Relaxed point defects in MoCrB2 (I41md)

Each is one defect in a periodic cell, named by the atoms that it adds and removes. Nearby atoms may have rearranged, and its site needn't be the most stable one. Unless it was free, the lattice is the bulk crystal's, which may come from another functional.

One interstitial H atom (B36Cr18HMo18), relaxed in LDA with the lattice free:
73
Lattice="-8.9691 0 0 4.4845 4.4832 8.1101 17.9382 17.933 16.2201" pbc="T T T"
B -2.983 3.002 3.498
B 0.008 3.002 3.497
B 2.999 3.002 3.498
B -4.477 3.002 4.486
B -1.487 3.002 4.488
B 1.502 3.002 4.488
Mo -2.982 4.494 5.235
Mo 0.008 4.493 5.239
Mo 2.997 4.494 5.235
Cr -1.489 5.992 6.947
Cr 1.505 5.992 6.947
Cr 4.492 5.994 6.95
B -2.977 4.5 7.546
B 2.993 4.5 7.546
B 0.008 7.485 7.545
B 0.008 4.498 7.552
B 2.997 7.485 7.556
B 5.988 7.485 7.556
B 0.008 5.993 8.534
B 2.995 5.992 8.543
B 5.99 5.992 8.543
B 2.995 8.978 8.543
B 5.99 8.978 8.543
B 8.977 8.977 8.534
Mo 1.499 7.485 9.287
Mo 4.492 7.485 9.292
Mo 7.485 7.485 9.287
Cr 2.989 8.972 11.007
Cr 5.996 8.972 11.007
Cr 8.977 8.975 11.001
Cr 6.093 11.968 11.025
Cr 8.977 11.968 11.009
Cr 11.861 11.968 11.025
B 4.492 10.452 11.627
B 7.495 10.462 11.614
B 10.458 10.462 11.614
B 2.995 10.472 12.596
B 5.99 10.472 12.596
B 8.977 10.468 12.609
B 5.99 13.464 12.596
B 8.977 13.468 12.609
B 11.964 13.464 12.596
Mo 4.492 11.968 13.336
Mo 7.485 11.968 13.352
Mo 10.468 11.968 13.352
Cr 8.977 16.451 15.048
Cr 5.99 13.461 15.057
Cr 8.977 13.459 15.06
Cr 11.964 13.461 15.057
Cr 11.972 16.451 15.056
Cr 14.951 16.451 15.056
B 7.477 14.953 15.656
B 10.477 14.953 15.656
B 13.461 14.955 15.662
B 10.486 16.451 16.62
B 13.461 16.451 16.647
B 16.437 16.451 16.62
Mo 8.977 14.948 17.386
Mo 11.969 14.953 17.398
Mo 14.954 14.953 17.398
Mo 11.969 17.949 17.398
Mo 14.954 17.949 17.398
Mo 17.946 17.954 17.386
H 8.977 16.451 18.479
Cr 13.461 19.444 19.111
Cr 16.442 19.447 19.117
Cr 19.45 19.447 19.117
B 11.98 17.958 19.725
B 14.943 17.958 19.725
B 17.946 17.968 19.737
Mo 11.966 19.442 21.455
Mo 14.956 19.442 21.455
Mo 17.946 19.443 21.459
